Relaxed structures from a DFT study of the asymmetric 43.2° grain boundary (5 -8 4)/(-10 -2 1) (Σ35) in fluorite NiSi2

They can include metastable forms and reference structures, such as a clean host or a free molecule. Learned potentials proposed many of the starting structures, and made any amorphous part.

A form of the boundary (117 Ni and 234 Si atoms), relaxed in r2SCAN:
351
Lattice="12.0437 0 -0.0118 6.0218 12.3411 -0.0062 -4.522 1.5524 31.4384" pbc="T T T"
Si 9.049 12.33 0.044
Ni 1.206 1.461 0.13
Si 11.438 2.943 0.281
Si 5.429 2.95 0.304
Ni 3.618 4.43 0.435
Si 7.818 5.871 0.526
Si 13.83 5.882 0.516
Ni 6.027 7.348 0.644
Si 4.217 8.807 0.719
Si 10.208 8.807 0.746
Ni 8.41 10.281 0.94
Si 12.624 11.746 1.01
Si 6.614 11.767 1.062
Ni 4.824 0.907 1.27
Si 3 2.358 1.336
Si 9.028 2.382 1.301
Ni 7.219 3.832 1.474
Si 5.432 5.298 1.608
Si 11.407 5.303 1.57
Ni 9.618 6.765 1.686
Si 7.822 8.216 1.828
Si 13.804 8.232 1.792
Ni 11.99 9.676 1.893
Si 10.229 11.168 2.149
Si 16.231 11.216 2.087
Ni 8.391 0.352 2.18
Si 0.564 1.793 2.363
Si 6.587 1.83 2.51
Ni 10.813 3.268 2.503
Si 2.956 4.74 2.64
Si 8.993 4.728 2.686
Ni 13.187 6.197 2.701
Si 5.374 7.649 2.845
Si 11.384 7.661 2.94
Ni 15.626 9.126 2.883
Si 13.824 10.581 3.009
Si 7.812 10.602 3.164
Ni 6.002 12.101 3.27
Si 10.195 1.219 3.436
Si 4.199 1.223 3.538
Ni 2.344 2.673 3.516
Si 6.592 4.111 3.735
Si 12.567 4.188 3.739
Ni 4.79 5.62 3.799
Si 2.964 7.067 3.836
Si 8.983 7.062 3.939
Ni 7.158 8.528 3.982
Si 5.378 10.01 4.074
Si 11.427 9.955 4.194
Ni 9.617 11.494 4.356
Si 1.783 0.628 4.516
Si 7.758 0.668 4.462
Ni 5.919 2.126 4.839
Si 4.048 3.649 4.758
Si 10.103 3.584 4.786
Ni 8.332 5.088 4.849
Si 6.578 6.507 5.026
Si 12.555 6.543 4.989
Ni 10.693 7.931 5.125
Ni 13.28 10.883 5.136
Si 15.028 9.336 5.156
Si 8.941 9.437 5.269
Si 5.439 12.355 5.54
Ni 9.591 1.457 5.615
Si 1.732 2.99 5.737
Si 11.464 12.284 5.667
Ni 11.914 4.467 5.896
Ni 2.515 7.184 6.008
Si 4.548 6.006 6.246
Si 6.667 8.752 6.246
Si 10.033 5.892 6.327
Ni 4.904 10.222 6.272
Si 15.075 11.645 6.303
Si 7.79 2.51 6.6
Si 9.046 11.766 6.622
Ni 1.221 0.866 6.731
Si 11.446 2.381 6.736
Si 5.232 3.164 6.829
Ni 3.196 4.316 6.863
Si 7.33 4.889 6.983
Si 12.688 10.01 7.085
Si 4.314 8.178 7.158
Si 13.23 5.754 7.289
Si 10.899 8.332 7.405
Ni 5.968 1.239 7.636
Si 8.213 8.069 7.855
Si 13.901 8.182 7.922
Ni 1.181 3.425 7.996
Si 6.313 11.323 7.985
Ni 9.66 2.22 8.058
Ni 5.183 4.861 8.275
Si 9.441 10.157 8.319
Si 15.634 10.578 8.341
Ni 8.663 5.954 8.533
Si 12.682 11.642 8.722
Si 10.248 12.701 8.817
Si 1.876 1.432 9.001
Ni 12.2 7.105 8.982
Si 16.524 12.724 9.015
Si 7.799 1.524 9.062
Si 11.51 2.736 9.35
Si 5.532 2.791 9.307
Si 3.138 3.982 9.275
Ni 3.713 8.478 9.285
Ni 7.445 9.645 9.415
Si 9.189 3.933 9.497
Si 12.751 5.023 9.754
Si 6.844 5.168 9.752
Si 4.404 6.351 9.906
Ni 10.928 10.767 9.937
Si 10.372 6.279 10.039
Ni 14.591 11.888 10.092
Si 7.963 7.488 10.245
Si 1.933 7.519 10.386
Ni 0.171 0.795 10.451
Ni 3.726 1.984 10.479
Si 5.612 8.73 10.515
Si 11.562 8.643 10.593
Ni 7.348 3.096 10.764
Si 9.126 9.876 10.942
Si 3.125 9.838 10.974
Ni 10.967 4.235 11.066
Si 6.794 11.031 11.12
Ni 2.552 5.409 11.16
Si 12.782 10.988 11.199
Ni 6.183 6.631 11.487
Si 4.368 12.216 11.484
Si 10.328 12.269 11.473
Si 1.978 1.08 11.724
Si 7.964 1.06 11.704
Ni 9.71 7.775 11.78
Si 5.537 2.231 11.923
Si -0.464 2.248 12.034
Ni 13.36 8.94 12.135
Si 3.144 3.42 12.168
Si 9.156 3.384 12.183
Ni 4.967 10.148 12.346
Si 0.755 4.572 12.422
Si 6.758 4.591 12.421
Si 4.356 5.743 12.599
Si 10.359 5.75 12.676
Ni 8.559 11.35 12.668
Si 1.955 6.873 12.923
Ni 12.178 12.524 12.877
Si 7.94 6.917 12.964
Ni 9.758 1.348 13.171
Si 5.566 8.089 13.171
Si 11.527 8.087 13.2
Ni 1.369 2.564 13.441
Si 3.152 9.26 13.496
Si 9.147 9.262 13.478
Ni 4.961 3.712 13.625
Si 12.76 10.443 13.77
Si 6.752 10.465 13.755
Ni 8.568 4.875 13.897
Si 4.348 11.619 14.028
Si 10.372 11.632 14.036
Ni 12.173 6.054 14.132
Si 7.955 12.827 14.306
Si 13.978 12.808 14.297
Ni 3.756 7.195 14.37
Si -0.459 1.669 14.564
Si 5.554 1.664 14.553
Ni 7.341 8.405 14.664
Si 9.166 2.838 14.82
Si 3.17 2.854 14.824
Ni 10.945 9.555 14.917
Si 0.749 4.035 15.09
Si 6.759 4.008 15.069
Ni 14.579 10.741 15.187
Si 4.372 5.18 15.319
Si 10.366 5.203 15.336
Ni 6.146 11.942 15.454
Si 1.938 6.365 15.586
Si 7.968 6.367 15.595
Ni 3.746 0.776 15.717
Si 5.544 7.525 15.839
Si 11.574 7.528 15.848
Ni 7.367 1.951 15.98
Si 3.146 8.69 16.098
Si 9.141 8.713 16.115
Ni -1.066 3.151 16.247
Si 12.764 9.858 16.344
Si 6.754 9.885 16.365
Ni 2.568 4.337 16.517
Si 10.343 11.039 16.61
Si 4.347 11.054 16.614
Ni 6.172 5.488 16.77
Si 7.959 12.229 16.881
Si 13.972 12.223 16.87
Si -0.465 1.084 17.137
Si 5.558 1.065 17.128
Ni 9.757 6.698 17.064
Ni 1.34 7.839 17.302
Si 3.14 2.26 17.398
Si 9.165 2.273 17.406
Ni 4.945 9.017 17.537
Si 0.753 3.449 17.664
Si 6.761 3.427 17.679
Ni 8.552 10.181 17.809
Si 10.36 4.633 17.938
Si 4.365 4.63 17.956
Ni 12.144 11.329 17.993
Si 1.986 5.806 18.234
Si 7.947 5.804 18.263
Ni 3.755 12.545 18.263
Si 5.573 6.976 18.47
Si 11.558 7.02 18.511
Ni 1.335 1.368 18.557
Ni 4.954 2.543 18.766
Si 3.154 8.142 18.758
Si 9.157 8.15 18.835
Si 6.754 9.301 19.013
Si 12.758 9.32 19.012
Ni 8.546 3.745 19.088
Ni 0.153 4.953 19.299
Si 4.357 10.509 19.251
Si 10.369 10.473 19.266
Si 13.976 11.645 19.4
Si 7.976 11.661 19.511
Ni 3.803 6.118 19.654
Si 5.549 12.833 19.73
Si 11.535 12.813 19.71
Si 9.145 1.676 19.95
Ni 7.329 7.261 19.947
Si 3.185 1.623 19.961
Si 0.731 2.905 20.235
Si 6.719 2.861 20.314
Ni 10.961 8.483 20.274
Ni 2.546 9.658 20.368
Si 4.387 4.017 20.492
Si 10.388 4.055 20.46
Ni 6.164 10.796 20.67
Si 1.95 5.25 20.841
Si 7.9 5.162 20.919
Si 11.58 6.374 21.048
Ni 9.787 11.909 20.955
Ni 13.342 13.097 20.983
Si 5.549 6.404 21.19
Ni -1.078 2.005 21.342
Si 3.141 7.613 21.395
Ni 2.585 3.125 21.497
Si 9.109 7.542 21.528
Si 6.669 8.724 21.682
Si 0.762 8.869 21.68
Si 4.324 9.96 21.937
Ni 6.068 4.248 22.019
Ni 9.799 5.415 22.149
Si 7.981 11.101 22.127
Si 2.003 11.156 22.084
Si 10.375 9.91 22.159
Si -3.011 1.169 22.419
Si 5.714 12.369 22.372
Si 11.637 12.461 22.433
Ni 1.313 6.787 22.452
Si 3.265 1.192 22.617
Si 0.831 2.25 22.712
Ni 4.85 7.939 22.902
Si -2.121 3.315 23.093
Si 4.072 3.736 23.115
Ni 8.33 9.031 23.159
Si 7.2 2.57 23.449
Ni 12.332 10.468 23.438
Ni 3.853 11.673 23.376
Si -0.388 5.71 23.512
Si 5.3 5.823 23.579
Ni 7.545 12.654 23.798
Si 2.613 5.561 24.029
Si 0.282 8.138 24.145
Si 0.825 3.882 24.349
Si 9.199 5.715 24.276
Si 6.183 9.003 24.451
Ni 10.317 9.576 24.571
Si 8.281 10.728 24.605
Si 2.066 11.512 24.698
Ni 12.292 13.027 24.703
Si 4.467 2.127 24.812
Si 5.723 11.383 24.834
Si -1.562 2.248 25.131
Si 3.479 8.001 25.107
Ni 8.609 3.671 25.162
Si 6.846 5.14 25.188
Si 8.965 7.887 25.188
Ni 10.998 6.709 25.426
Ni 1.599 9.426 25.538
Si 11.781 10.903 25.697
Si 2.049 1.608 25.767
Ni 3.921 12.436 25.819
Si 8.074 1.538 25.894
Si 4.572 4.456 26.165
Ni 0.233 3.009 26.298
Si -1.515 4.557 26.278
Ni 2.82 5.961 26.309
Si 0.958 7.35 26.445
Si 6.935 7.386 26.408
Ni 5.181 8.805 26.585
Si 3.41 10.309 26.648
Ni 7.594 11.767 26.595
Si 9.465 10.244 26.676
Si 11.729 13.265 26.918
Si 5.755 13.225 26.972
Ni 3.895 2.399 27.078
Si 2.086 3.938 27.24
Si 8.135 3.883 27.36
Ni 6.355 5.365 27.452
Si 4.53 6.831 27.495
Si 10.549 6.826 27.598
Ni 8.723 8.272 27.635
Si 0.945 9.705 27.695
Si 6.921 9.782 27.699
Ni 11.169 11.22 27.918
Si 9.314 12.669 27.896
Si 3.318 12.673 27.998
Ni 7.51 1.791 28.164
Si 5.701 3.291 28.27
Si -0.312 3.312 28.425
Si 2.129 6.231 28.494
Ni -2.113 4.766 28.551
Si 8.138 6.243 28.589
Ni 0.326 7.696 28.733
Si 4.52 9.165 28.748
Si 10.557 9.153 28.794
Ni 2.7 10.625 28.931
Si 6.926 12.062 28.924
Si 12.949 12.099 29.071
Si -2.718 2.677 29.347
Si 3.284 2.725 29.285
Ni 5.122 13.541 29.254
Ni 1.523 4.217 29.541
Si -0.291 5.661 29.642
Si 5.691 5.676 29.606
Ni 3.895 7.128 29.748
Si 8.081 8.594 29.826
Si 2.106 8.59 29.864
Ni 6.294 10.061 29.96
Si 4.485 11.51 30.133
Si 10.513 11.534 30.098
Ni 8.689 12.985 30.164
Si 0.889 2.147 30.424
Si 6.899 2.126 30.372
Ni 5.103 3.611 30.494
Si 3.305 5.086 30.688
Si 9.295 5.085 30.715
Ni 7.486 6.545 30.79
Si -0.318 8.011 30.918
Si 5.695 8.021 30.908
Ni 9.895 9.463 30.999
Si 8.084 10.943 31.13
Si 2.074 10.95 31.153
Ni 12.307 12.432 31.304
Si 4.464 1.563 31.39
